Relaxed surfaces of Ti2GeN (P63/mmc)

Miller indices refer to the conventional cell with roughly a = 3.0 Å, c = 12.9 Å. A slab's termination, or an adsorbate's site, needn't be the most stable one. Unless it was free, the lattice is the bulk crystal's, which may come from another functional.

A (20-21) slab (16 Ge, 16 N and 32 Ti atoms), relaxed in r2SCAN with the first 28 atoms held:
64
Lattice="3.0248 0 0 1.5124 25.853 0 0 0 26.8698" pbc="T T F"
Ti 1.512 17.603 11.259
Ge 1.512 2.579 11.484
N 3.025 12.263 11.593
Ge 1.512 21.947 11.702
Ti 1.512 6.923 11.927
Ti 3.025 0.438 12.144
N 3.025 18.66 12.244
Ti 1.512 11.029 12.345
Ti 3.025 4.543 12.562
Ge 1.512 15.373 12.787
N 3.025 25.057 12.896
Ge 3.025 8.888 13.005
Ti 1.512 19.717 13.23
Ti 3.025 13.232 13.447
N 1.512 5.601 13.548
Ti 1.512 23.823 13.648
Ti 3.025 17.337 13.865
Ge 3.025 2.314 14.09
N 1.512 11.998 14.199
Ge 3.025 21.681 14.308
Ti 3.025 6.658 14.533
Ti 1.512 0.172 14.75
N 1.512 18.394 14.851
Ti 3.025 10.763 14.951
Ti 1.512 4.278 15.168
Ge 3.025 15.107 15.394
N 1.512 24.791 15.502
Ge 1.512 8.622 15.611
Ti 3.025 5.013 7.591
Ge 1.512 15.925 7.618
N 1.512 6.115 8.307
Ti 3.025 13.813 8.387
Ge 3.025 2.684 8.5
Ti 3.025 17.837 8.801
N 1.512 12.541 8.921
Ti 3.025 7.098 9.331
N 1.512 18.982 9.593
Ti 1.512 0.711 9.713
Ti 3.025 11.383 9.72
Ti 1.512 4.717 9.99
Ge 1.512 9.181 10.154
Ge 3.025 15.644 10.185
N 1.512 25.286 10.227
Ti 3.025 19.942 10.628
Ti 1.512 13.495 10.874
N 3.025 5.849 10.951
Ti 3.025 24.135 11.053
Ti 3.025 19.446 15.798
Ti 1.512 12.923 16.045
N 3.025 5.313 16.166
Ti 3.025 23.56 16.212
Ti 1.512 17.113 16.467
Ge 1.512 2.06 16.814
N 3.025 11.773 16.866
Ge 1.512 21.411 16.894
Ti 1.512 6.415 16.983
Ti 1.512 25.696 17.348
Ti 1.512 10.489 17.405
N 3.025 18.082 17.49
Ge 3.025 8.352 18.156
N 3.025 24.536 18.153
Ti 1.512 19.228 18.279
Ti 1.512 23.256 18.693
Ge 3.025 21.141 19.462

A (10-11) slab (8 Ge, 8 N and 16 Ti atoms), relaxed in r2SCAN with the first 13 atoms held:
32
Lattice="3.0248 0 0 1.5124 13.1241 0 0 0 25.839" pbc="T T F"
N 1.512 12.078 10.986
Ti 1.512 4.301 11.184
Ti 3.025 10.776 11.612
Ge 1.512 8.579 12.056
N 3.025 5.255 12.27
Ge 1.512 1.93 12.484
Ti 1.512 12.858 12.927
Ti 1.512 6.209 13.355
N 3.025 11.555 13.553
Ti 3.025 3.778 13.751
Ti 1.512 10.253 14.179
Ge 3.025 8.057 14.623
N 1.512 4.732 14.837
Ge 1.512 2.945 7.369
Ti 3.025 0.78 7.948
N 3.025 12.583 8.368
Ti 3.025 4.733 8.722
Ti 1.512 11.354 9.06
Ge 3.025 9.101 9.362
N 1.512 5.769 9.625
Ge 3.025 2.445 9.92
Ti 1.512 0.246 10.395
Ti 3.025 6.714 10.663
Ge 3.025 1.354 15.285
Ti 3.025 12.244 15.504
Ti 3.025 5.772 15.907
N 1.512 11.013 16.203
Ti 1.512 3.331 16.32
Ti 3.025 9.7 16.582
N 3.025 4.204 17.437
Ge 1.512 7.633 17.6
Ti 1.512 5.226 18.263

A (10-12) slab (10 Ge, 10 N and 20 Ti atoms), relaxed in r2SCAN:
40
Lattice="3.0248 0 0 0 13.8862 0 0 0 26.8901" pbc="T T F"
Ti 0 4.078 7.48
Ge 0 1.601 7.769
Ti 1.512 13.286 8.438
N 1.512 4.905 8.49
N 0 11.923 8.597
Ge 0 8.303 8.871
Ti 1.512 10.587 9.042
Ti 0 5.661 9.677
Ti 1.512 3.154 9.766
Ge 1.512 0.695 10.625
Ti 0 12.326 10.749
N 0 3.958 10.975
N 1.512 10.924 11.068
Ge 1.512 7.312 11.266
Ti 0 9.533 11.424
Ti 0 2.253 12.214
Ti 1.512 4.692 12.205
Ti 1.512 11.348 13.108
Ge 0 13.583 13.121
N 1.512 2.99 13.445
N 0 9.933 13.445
Ge 0 6.283 13.769
Ti 1.512 8.518 13.782
Ti 1.512 1.288 14.685
Ti 0 3.726 14.676
Ti 0 10.333 15.466
Ge 1.512 12.554 15.624
N 1.512 8.942 15.822
N 0 2.022 15.915
Ti 0 7.54 16.141
Ge 1.512 5.284 16.265
Ti 1.512 2.826 17.125
Ti 0 0.319 17.213
Ti 1.512 9.279 17.848
Ge 0 11.562 18.019
N 0 7.942 18.293
N 1.512 1.074 18.4
Ti 1.512 6.58 18.452
Ge 0 4.379 19.122
Ti 0 1.902 19.41
